Relaxed structures: Pbcn W2C(101) on Fm-3m HfO2(111)

1 cell of W2C(101) on 4 of HfO2(111), with [010] along [1-21]; the film is strained by +1.8% and +1.7% in the plane and −1.2% along its normal. The learned potential PET-MAD placed the film on the substrate, for up to three pairs of terminations. DFT then relaxed up to 6 Å on each side of the interface, with the rest of the substrate held and the rest of the film rigid, and the same atoms of each slab alone.

The strained slab of Pbcn W2C(101) alone (14 C and 28 W atoms), relaxed in r2SCAN+rVV10:
42
Lattice="0 6.1702 0 -7.1247 0 0 0 0 24" pbc="T T F"
C -4.913 2.951 6.485
W -6.168 1.292 6.71
W -6.462 4.359 6.847
C -1.384 4.393 6.772
W -3.381 4.234 7.185
W -3.587 1.461 7.332
W -1.273 2.712 8.169
W -1.252 5.876 8.265
C -3.348 5.869 8.497
C -6.875 1.258 8.566
W -5.41 2.832 8.82
W -5.452 5.831 8.788
W -3.168 1.258 9.958
W -3.165 4.356 9.992
C -1.713 2.789 10.215
C -5.279 4.373 10.294
W -0.235 1.296 10.575
W -0.281 4.353 10.56
W -5.139 2.807 11.695
W -5.106 5.896 11.73
C -3.677 1.28 12
C -0.096 5.868 11.998
W -2.199 2.8 12.301
W -2.218 5.884 12.256
W -7.103 1.268 13.421
W -7.069 4.36 13.465
C -2.077 4.374 13.688
C -5.657 2.795 13.757
W -4.192 1.273 14.024
W -4.192 4.343 13.985
W -1.924 2.85 15.148
W -1.919 5.837 15.223
C -0.482 1.268 15.43
C -4.038 5.875 15.469
W -6.125 5.892 15.706
W -6.079 2.747 15.829
W -3.752 1.446 16.67
W -3.979 4.235 16.784
C -6.006 4.386 17.19
W -0.928 4.396 17.178
W -1.164 1.29 17.299
C -2.442 2.943 17.443

The interface (14 C, 28 Hf, 56 O and 28 W atoms), relaxed in r2SCAN+rVV10:
126
Lattice="0 6.1702 0 -7.1247 0 0 0 0 46.08" pbc="T T F"
O -7.123 2.056 7.023
O -3.56 2.056 7.023
O -5.342 5.141 7.023
O -1.779 5.141 7.023
Hf -5.346 3.079 7.821
Hf -1.784 3.079 7.821
Hf -3.565 6.164 7.821
Hf -0.003 6.164 7.821
O -5.343 1.027 8.554
O -1.78 1.027 8.554
O -7.124 4.112 8.554
O -3.561 4.112 8.554
O -5.343 3.083 9.956
O -1.781 3.083 9.956
O -3.562 6.168 9.956
O 0 6.168 9.956
Hf -5.35 1.026 10.697
Hf -1.787 1.026 10.697
Hf -3.568 4.111 10.697
Hf -0.006 4.111 10.697
O -3.563 2.055 11.425
O 0 2.055 11.425
O -5.344 5.14 11.425
O -1.782 5.14 11.425
O -5.343 1.028 12.893
O -1.781 1.028 12.893
O -3.562 4.114 12.893
O 0 4.114 12.893
Hf -3.562 2.057 13.62
Hf 0 2.057 13.62
Hf -5.343 5.142 13.62
Hf -1.781 5.142 13.62
O -3.562 0 14.347
O 0 0 14.347
O -5.343 3.085 14.347
O -1.781 3.085 14.347
O -3.562 2.057 15.801
O 0 2.057 15.801
O -5.343 5.142 15.801
O -1.781 5.142 15.801
Hf -3.562 0 16.529
Hf 0 0 16.529
Hf -5.343 3.085 16.529
Hf -1.781 3.085 16.529
O -5.343 1.028 17.256
O -1.781 1.028 17.256
O -3.562 4.114 17.256
O 0 4.114 17.256
O -3.562 0 18.71
O 0 0 18.71
O -5.343 3.085 18.71
O -1.781 3.085 18.71
Hf -5.343 1.028 19.437
Hf -1.781 1.028 19.437
Hf -3.562 4.114 19.437
Hf 0 4.114 19.437
O -3.562 2.057 20.164
O 0 2.057 20.164
O -5.343 5.142 20.164
O -1.781 5.142 20.164
O -7.082 4.022 21.564
O -3.591 4.051 21.564
O -5.277 1.145 21.703
O -1.869 1.119 21.719
Hf -3.583 2.162 22.334
Hf -5.413 5.135 22.326
Hf -7.095 2.054 22.416
Hf -1.77 5.225 22.38
O -7.117 6.152 22.835
O -1.679 3.274 23.123
O -3.657 5.829 23.175
O -5.399 3.251 23.343
O -3.302 1.793 24.295
O 0 1.914 24.681
O -1.71 5.42 24.658
O -5.551 5.43 24.929
Hf -1.799 3.108 25.142
Hf -3.615 6.164 25.231
Hf -5.591 3.279 25.516
O -3.61 3.949 25.652
Hf -0.146 0.041 25.794
O -0.255 4.113 26.153
O -2.042 1.278 26.313
O -4.86 1.457 26.391
W -3.362 2.57 27.457
W -1.094 1.282 28.234
C -6.736 2.744 28.332
W -1.006 4.323 28.281
C -3.125 4.359 28.393
W -5.335 1.223 28.67
W -5.231 4.206 28.845
W -2.925 5.771 29.886
W -2.891 2.803 29.958
C -5.061 5.886 30.108
C -1.482 1.214 30.234
W -0.059 5.829 30.408
W -0.028 2.778 30.469
W -4.945 1.239 31.581
W -4.925 4.35 31.614
C -7.04 4.358 31.916
C -3.506 2.769 31.952
W -2.03 1.247 32.233
W -2.047 4.345 32.186
W -6.9 2.791 33.341
W -6.867 5.881 33.376
C -5.439 1.265 33.646
C -1.857 5.853 33.645
W -3.961 2.785 33.947
W -3.979 5.869 33.903
W -1.744 1.264 35.042
W -1.725 4.364 35.12
C -0.297 2.792 35.374
C -3.838 4.35 35.385
W -5.942 4.324 35.62
W -5.965 1.24 35.664
W -3.616 2.75 36.85
W -3.631 5.872 36.894
C -5.794 5.88 37.085
C -2.217 1.233 37.203
W -0.812 5.883 37.278
W -0.716 2.717 37.403
W -5.538 1.477 38.272
W -5.826 4.327 38.422
W -2.775 4.256 38.743
C -0.713 4.402 38.805
C -4.326 2.952 38.972

The strained slab of Pbcn W2C(101) alone (14 C and 28 W atoms), relaxed in r2SCAN+rVV10:
42
Lattice="0 6.1702 0 -7.1247 0 0 0 0 25.6" pbc="T T F"
W -3.249 2.389 7.015
C -6.712 2.829 7.707
W -1.026 1.355 7.838
C -3.198 4.276 7.808
W -1.055 4.288 8.003
W -5.284 1.44 8.447
W -5.245 4.168 8.421
W -2.965 5.789 9.331
W -2.99 2.743 9.482
C -5.07 5.861 9.692
C -1.506 1.198 9.782
W -0.069 5.783 9.939
W -0.072 2.771 10.065
W -4.938 1.211 11.159
W -4.943 4.338 11.202
C -3.515 2.759 11.516
C -7.053 4.355 11.477
W -2.044 1.227 11.791
W -2.049 4.329 11.759
W -6.916 2.78 12.911
W -6.882 5.869 12.945
C -5.454 1.254 13.215
C -1.872 5.841 13.214
W -3.976 2.773 13.516
W -3.994 5.857 13.472
W -1.76 1.253 14.611
W -1.74 4.352 14.689
C -0.312 2.78 14.944
C -3.853 4.338 14.954
W -5.98 1.229 15.233
W -5.957 4.312 15.188
W -3.632 2.738 16.419
W -3.646 5.861 16.463
C -5.809 5.869 16.654
C -2.232 1.221 16.772
W -0.827 5.872 16.847
W -0.732 2.705 16.972
W -5.554 1.466 17.841
W -5.841 4.315 17.991
W -2.79 4.245 18.312
C -0.729 4.391 18.374
C -4.341 2.941 18.541

The interface (14 C, 28 Hf, 56 O and 28 W atoms), relaxed in r2SCAN+rVV10:
126
Lattice="0 6.1702 0 -7.1247 0 0 0 0 46.08" pbc="T T F"
O -7.123 2.056 6.97
O -3.56 2.056 6.97
O -5.342 5.141 6.97
O -1.779 5.141 6.97
Hf -5.346 3.079 7.769
Hf -1.784 3.079 7.769
Hf -3.565 6.164 7.769
Hf -0.003 6.164 7.769
O -5.343 1.027 8.501
O -1.78 1.027 8.501
O -7.124 4.112 8.501
O -3.561 4.112 8.501
O -5.343 3.083 9.903
O -1.781 3.083 9.903
O -3.562 6.168 9.903
O 0 6.168 9.903
Hf -5.35 1.026 10.645
Hf -1.787 1.026 10.645
Hf -3.568 4.111 10.645
Hf -0.006 4.111 10.645
O -3.563 2.055 11.373
O 0 2.055 11.373
O -5.344 5.14 11.373
O -1.782 5.14 11.373
O -5.343 1.028 12.84
O -1.781 1.028 12.84
O -3.562 4.114 12.84
O 0 4.114 12.84
Hf -3.562 2.057 13.567
Hf 0 2.057 13.567
Hf -5.343 5.142 13.567
Hf -1.781 5.142 13.567
O -3.562 0 14.294
O 0 0 14.294
O -5.343 3.085 14.294
O -1.781 3.085 14.294
O -3.562 2.057 15.749
O 0 2.057 15.749
O -5.343 5.142 15.749
O -1.781 5.142 15.749
Hf -3.562 0 16.476
Hf 0 0 16.476
Hf -5.343 3.085 16.476
Hf -1.781 3.085 16.476
O -5.343 1.028 17.203
O -1.781 1.028 17.203
O -3.562 4.114 17.203
O 0 4.114 17.203
O -3.562 0 18.657
O 0 0 18.657
O -5.343 3.085 18.657
O -1.781 3.085 18.657
Hf -5.343 1.028 19.384
Hf -1.781 1.028 19.384
Hf -3.562 4.114 19.384
Hf 0 4.114 19.384
O -3.562 2.057 20.112
O 0 2.057 20.112
O -5.343 5.142 20.112
O -1.781 5.142 20.112
O -0.045 4.057 21.509
O -5.327 1.118 21.631
O -1.797 1.101 21.612
O -3.507 4.036 21.577
Hf -3.539 2.053 22.249
Hf -1.78 5.105 22.31
Hf -5.387 5.206 22.329
Hf -7.106 2.071 22.363
O -0.065 6.075 22.945
O -3.574 6.094 23.009
O -5.416 3.296 23.072
O -1.616 3.128 23.251
O -3.616 2.09 24.296
O -6.675 1.717 24.47
O -1.852 5.249 24.588
O -5.406 5.402 24.607
Hf -5.373 3.164 25.149
Hf -3.566 0.135 25.218
Hf -2.041 3.134 25.335
Hf -0.132 6.145 25.287
O -0.113 3.871 25.755
O -1.736 1.216 25.909
O -3.729 4.175 25.894
O -4.564 1.64 26.376
C -6.025 5.735 27.47
C -2.19 4.129 27.818
W -0.192 4.213 27.783
W -4.256 4.393 28.025
W -4.557 0.83 28.182
W -2.216 5.851 29.155
C -4.32 2.692 29.315
W -2.186 2.677 29.302
C -0.736 1.16 29.389
W -6.408 2.702 29.694
W -6.436 5.833 29.67
W -4.11 1.21 30.881
W -4.103 4.189 30.91
C -6.215 4.222 31.144
C -2.678 5.786 31.157
W -1.211 4.222 31.433
W -1.188 1.104 31.505
W -6.071 2.702 32.632
W -6.095 5.79 32.579
C -4.633 1.148 32.907
C -1.052 2.731 32.905
W -3.174 2.715 33.163
W -3.155 5.798 33.208
W -0.94 1.169 34.327
W -0.908 4.239 34.364
C -3.038 4.221 34.617
C -6.587 5.805 34.594
W -5.156 4.229 34.921
W -5.144 1.159 34.956
W -2.907 5.788 36.035
W -2.902 2.78 36.165
C -1.473 1.203 36.331
C -5.024 2.693 36.439
W -0.009 5.804 36.607
W -7.123 2.777 36.709
W -4.811 0.966 37.704
W -4.872 4.39 37.698
W -1.921 4.228 38.149
W -1.935 1.069 38.276
C -6.916 4.23 38.25
C -3.354 5.739 38.296
W -6.841 6.093 39.06

The strained slab of Pbcn W2C(101) alone (14 C and 28 W atoms), relaxed in r2SCAN+rVV10:
42
Lattice="0 6.1702 0 -7.1247 0 0 0 0 25.6" pbc="T T F"
C -5.742 5.614 7.028
C -2.23 4.174 7.26
W -0.17 4.297 7.325
W -4.266 4.24 7.631
W -4.514 0.941 7.733
W -2.242 5.861 8.63
W -2.176 2.667 8.719
C -0.747 1.149 8.86
C -4.311 2.679 8.93
W -6.442 2.661 9.147
W -6.45 5.813 9.136
W -4.107 1.169 10.366
W -4.125 4.211 10.39
C -6.247 4.209 10.625
C -2.673 5.772 10.64
W -1.222 4.203 10.919
W -1.204 1.097 10.988
W -6.078 2.693 12.119
W -6.108 5.787 12.058
C -4.638 1.134 12.392
C -1.056 2.716 12.39
W -3.179 2.7 12.648
W -3.16 5.784 12.692
W -0.945 1.154 13.811
W -0.913 4.225 13.848
C -3.043 4.207 14.102
C -6.592 5.79 14.078
W -5.149 1.144 14.44
W -5.16 4.214 14.405
W -2.912 5.774 15.52
W -2.907 2.766 15.65
C -1.478 1.189 15.816
C -5.029 2.678 15.923
W -0.014 5.79 16.092
W -0.003 2.762 16.194
W -4.815 0.952 17.189
W -4.877 4.375 17.183
W -1.926 4.213 17.633
C -6.921 4.216 17.735
W -1.94 1.054 17.761
C -3.358 5.725 17.78
W -6.846 6.079 18.545
